Relaxed structures: Ir(001) on Y2O3(110) (bixbyite structure)

The metal film is strained to fit the substrate, and the learned potential PET-MAD placed it. DFT then relaxed the substrate's upper half and the film's two nearest planes, with the rest of the film rigid.

The strained film alone (44 Ir atoms), relaxed in r2SCAN+rVV10:
44
Lattice="-3.0551 8.641 0 -9.1652 0 0 0 0 32.8074" pbc="T T F"
Ir -3.956 0.8 21.158
Ir -8.61 2.22 21.215
Ir -5.795 4.052 21.195
Ir -10.497 5.454 21.191
Ir -6.174 7.053 21.209
Ir -8.87 7.587 21.172
Ir -3.893 5.678 21.338
Ir -11.498 7.823 21.312
Ir -1.436 0.669 21.454
Ir -2.739 3.154 21.517
Ir -8.058 5.14 21.533
Ir -6.237 1.469 21.916
Ir -7.369 3.356 23.145
Ir -4.219 7.43 23.33
Ir -8.365 0.638 23.402
Ir -9.978 2.999 23.373
Ir -4.676 3.231 23.355
Ir -2.637 4.969 23.438
Ir -6.334 5.83 23.431
Ir -9.912 6.748 23.409
Ir -7.839 8.266 23.434
Ir -2.859 1.338 23.47
Ir -6.629 0.034 25.332
Ir -1.074 0.82 25.332
Ir -4.684 1.605 25.332
Ir -8.295 2.391 25.332
Ir -2.74 3.176 25.332
Ir -6.351 3.962 25.332
Ir -9.961 4.747 25.332
Ir -4.407 5.533 25.332
Ir -8.017 6.318 25.332
Ir -11.628 7.104 25.332
Ir -6.073 7.89 25.332
Ir -8.434 0.427 27.25
Ir -2.879 1.212 27.25
Ir -6.49 1.998 27.25
Ir -10.1 2.783 27.25
Ir -4.546 3.569 27.25
Ir -8.156 4.355 27.25
Ir -2.601 5.14 27.25
Ir -6.212 5.926 27.25
Ir -9.823 6.711 27.25
Ir -4.268 7.497 27.25
Ir -7.878 8.282 27.25

The substrate's slab alone (48 O and 32 Y atoms), relaxed in r2SCAN+rVV10:
80
Lattice="-3.0551 8.641 0 -9.1652 0 0 0 0 32.8074" pbc="T T F"
O -3.92 4.39 5.5
O -6.877 6.312 5.565
O -9.703 2.735 5.732
Y -7.374 8.434 5.7
O -5.504 1.663 5.784
Y -7.662 2.129 5.909
Y -4.6 6.423 5.876
Y -1.822 4.477 6.059
O -2.401 6.682 6.081
O -5.33 8.623 6.123
Y -4.784 3.307 7.224
O -8.303 0.817 7.447
Y -1.335 1.385 7.526
O -7.094 3.423 7.501
O -8.297 7.821 7.515
Y -7.466 5.655 7.609
O -2.595 3.245 7.749
O -9.658 5.267 7.75
O -5.146 5.54 7.792
Y -10.524 7.386 7.859
O -2.322 0.101 9.156
O -5.114 2.201 9.238
Y -7.428 2.013 9.287
O -2.597 6.333 9.424
Y -4.58 0.002 9.524
O -9.64 2.306 9.548
Y -1.542 4.313 9.504
O -7.107 6.431 9.734
Y -4.792 6.62 9.735
O -9.907 8.563 9.817
Y -1.72 1.218 11.097
O -7.105 3.055 11.22
O -9.642 5.394 11.198
O -2.582 3.374 11.29
Y -4.781 2.96 11.364
O -5.115 5.175 11.445
Y -10.891 7.281 11.364
O -3.914 0.801 11.519
O -3.914 7.835 11.528
Y -7.44 5.261 11.607
O -6.969 0.005 12.915
O -0.727 1.928 12.999
Y -10.495 4.181 12.992
Y -4.579 6.478 13.232
O -6.837 6.801 13.151
Y -7.639 2.16 13.259
O -2.325 6.163 13.315
Y -4.775 0.134 13.5
O -5.383 2.386 13.469
O -8.311 4.314 13.556
O -2.221 3.514 14.943
O -5.26 5.106 14.928
Y -10.882 7.713 14.859
O -4.059 7.788 15.019
Y -1.328 1.354 15.082
Y -7.455 5.687 15.098
O -3.526 0.939 15.195
O -8.153 1.282 15.294
Y -4.383 3.077 15.313
O -8.685 7.569 15.273
O -8.488 4.413 16.672
Y -4.425 6.326 16.72
O -11.26 6.484 16.679
O -5.619 2.007 16.926
Y -1.558 4.298 17.004
O -6.601 6.588 17.041
Y -7.604 8.6 17.081
O -1.011 2.081 17.196
Y -7.832 2.284 17.328
O -3.815 4.218 17.33
Y -7.971 5.505 18.52
O -4.061 7.398 18.615
O -8.79 7.585 18.555
O -3.488 1.202 18.741
Y -4.816 2.936 18.69
Y -10.899 7.243 18.701
O -8.295 0.809 18.864
Y -1.322 0.805 18.897
O -6.807 3.684 18.932
O -10.125 5.14 18.953

The strained film alone (44 Ir atoms), relaxed in r2SCAN+rVV10:
44
Lattice="-3.0551 8.641 0 -9.1652 0 0 0 0 32.8074" pbc="T T F"
Ir -1.622 0.367 21.266
Ir -5.233 1.152 21.266
Ir -8.843 1.938 21.266
Ir -3.289 2.723 21.266
Ir -6.899 3.509 21.266
Ir -10.51 4.294 21.266
Ir -4.955 5.08 21.266
Ir -8.565 5.866 21.266
Ir -3.011 6.651 21.266
Ir -6.621 7.437 21.266
Ir -10.232 8.222 21.266
Ir -3.427 0.76 23.114
Ir -7.037 1.546 23.114
Ir -1.483 2.331 23.114
Ir -5.093 3.117 23.114
Ir -8.704 3.903 23.114
Ir -3.149 4.688 23.114
Ir -6.76 5.474 23.114
Ir -10.37 6.259 23.114
Ir -4.815 7.045 23.114
Ir -8.426 7.83 23.114
Ir -12.037 8.616 23.114
Ir -1.621 0.369 25.058
Ir -5.232 1.154 25.058
Ir -8.842 1.94 25.058
Ir -3.288 2.725 25.058
Ir -6.898 3.511 25.058
Ir -10.509 4.296 25.058
Ir -4.954 5.082 25.058
Ir -8.564 5.868 25.058
Ir -3.01 6.653 25.058
Ir -6.62 7.439 25.058
Ir -10.231 8.224 25.058
Ir -3.426 0.761 26.975
Ir -7.037 1.547 26.975
Ir -1.482 2.333 26.975
Ir -5.093 3.118 26.975
Ir -8.703 3.904 26.975
Ir -3.149 4.689 26.975
Ir -6.759 5.475 26.975
Ir -10.37 6.26 26.975
Ir -4.815 7.046 26.975
Ir -8.426 7.831 26.975
Ir -12.036 8.617 26.975
